Relaxed structures: P4/mmm NbIr(100) on Pm-3m LaMg(110)

2 cells of NbIr(100) on 1 of LaMg(110), with [001] along [001]; the film is strained by +2.8% and −1.8% in the plane and −0.6% along its normal. The learned potential PET-MAD placed the film on the substrate, for up to three pairs of terminations. DFT then relaxed up to 6 Å on each side of the interface, with the rest of the substrate held and the rest of the film rigid, and the same atoms of each slab alone.

The interface (10 Ir, 5 La, 5 Mg and 10 Nb atoms), relaxed in r2SCAN+rVV10:
30
Lattice="3.9634 0 0 0 5.6052 0 0 0 40.32" pbc="T T F"
Mg 1.98 2.794 7.199
La 3.962 5.597 7.192
Mg 1.985 0.003 9.876
La 3.962 2.804 9.908
La 0 0 12.69
Mg 1.982 2.803 12.69
La 3.962 2.864 15.354
Mg 1.98 0.07 15.654
Mg 1.977 2.688 18.293
La 3.955 5.491 18.815
Ir 1.962 1.289 20.587
Ir 1.962 4.085 20.592
Nb 3.943 2.685 21.7
Nb 3.942 5.49 22.096
Ir 1.96 1.295 23.412
Ir 1.96 4.074 23.413
Nb 3.942 2.685 24.732
Nb 3.942 5.488 24.856
Ir 1.96 1.283 26.218
Ir 1.96 4.086 26.218
Nb 3.942 2.684 27.636
Nb 3.942 5.487 27.636
Ir 1.958 1.282 29.049
Ir 1.958 4.084 29.049
Nb 3.94 2.683 30.441
Nb 3.94 5.485 30.441
Ir 1.957 1.28 31.976
Ir 1.957 4.083 31.976
Nb 3.941 2.684 33.136
Nb 3.941 5.487 33.136

The strained slab of P4/mmm NbIr(100) alone (10 Ir and 10 Nb atoms), relaxed in r2SCAN+rVV10:
20
Lattice="3.9634 0 0 0 5.6052 0 0 0 25.6" pbc="T T F"
Ir 1.958 1.271 6.611
Ir 1.958 4.073 6.611
Nb 3.941 2.675 7.755
Nb 3.941 5.477 7.755
Ir 1.959 1.27 9.291
Ir 1.959 4.073 9.291
Nb 3.941 2.671 10.683
Nb 3.941 5.474 10.683
Ir 1.96 1.27 12.105
Ir 1.96 4.072 12.105
Nb 3.941 2.671 13.523
Nb 3.941 5.473 13.523
Ir 1.957 1.268 14.936
Ir 1.957 4.071 14.936
Nb 3.94 2.669 16.328
Nb 3.94 5.472 16.328
Ir 1.956 1.267 17.863
Ir 1.956 4.07 17.863
Nb 3.94 2.671 19.023
Nb 3.94 5.474 19.023

The interface (10 Ir, 5 La, 5 Mg and 10 Nb atoms), relaxed in r2SCAN+rVV10:
30
Lattice="3.9634 0 0 0 5.6052 0 0 0 40.32" pbc="T T F"
Mg 1.98 2.794 7.064
La 3.962 5.597 7.057
Mg 1.985 0.003 9.741
La 3.962 2.804 9.773
La 0 0 12.555
Mg 1.982 2.803 12.555
La 3.962 2.899 15.239
Mg 1.978 0.113 15.537
Mg 1.972 2.544 18.024
La 3.949 5.405 18.518
Nb 1.956 0.867 20.914
Nb 1.952 3.669 20.87
Ir 3.934 2.207 22.129
Ir 3.935 5.01 22.127
Nb 1.951 0.769 23.623
Nb 1.952 3.578 23.579
Ir 3.933 2.171 24.99
Ir 3.933 4.966 24.998
Nb 1.951 0.768 26.383
Nb 1.951 3.571 26.383
Ir 3.933 2.169 27.801
Ir 3.933 4.972 27.801
Nb 1.95 0.768 29.231
Nb 1.95 3.571 29.231
Ir 3.932 2.17 30.645
Ir 3.932 4.972 30.645
Nb 1.946 0.771 32.178
Nb 1.946 3.574 32.178
Ir 3.925 2.17 33.331
Ir 3.925 4.973 33.331

The strained slab of P4/mmm NbIr(100) alone (10 Ir and 10 Nb atoms), relaxed in r2SCAN+rVV10:
20
Lattice="3.9634 0 0 0 5.6052 0 0 0 25.6" pbc="T T F"
Nb 1.937 0.776 6.614
Nb 1.942 3.579 6.614
Ir 3.921 2.147 7.818
Ir 3.921 4.949 7.818
Nb 1.939 0.728 9.275
Nb 1.939 3.531 9.275
Ir 3.921 2.122 10.686
Ir 3.921 4.924 10.686
Nb 1.939 0.721 12.078
Nb 1.939 3.524 12.078
Ir 3.921 2.123 13.495
Ir 3.921 4.925 13.495
Nb 1.938 0.721 14.925
Nb 1.938 3.524 14.925
Ir 3.92 2.123 16.339
Ir 3.92 4.925 16.339
Nb 1.934 0.724 17.873
Nb 1.934 3.527 17.873
Ir 3.913 2.123 19.026
Ir 3.913 4.926 19.026
